Relaxed crystal structures

Hg3ZnTe4 (I-42m), relaxed in HSEsol:
{"group": "I-42m", "cell": {"a": 6.373, "c": 12.732}, "sites": [["Hg", "2a", 0, 0, 0], ["Hg", "4d", 0, 0.5, 0.25], ["Zn", "2b", 0, 0, 0.5], ["Te", "8i", 0.2388, 0.2388, 0.3798]]}

ZnInAsTe (Pca21), relaxed in r2SCAN:
{"group": "Pca2_1", "cell": {"a": 7.463, "b": 8.626, "c": 7.092}, "sites": [["In", "4a", 0.0946, 0.1104, 0], ["Zn", "4a", 0.0741, 0.6339, -0.02], ["As", "4a", 0.0766, 0.1335, 0.3704], ["Te", "4a", 0.0886, 0.6213, 0.3559]]}
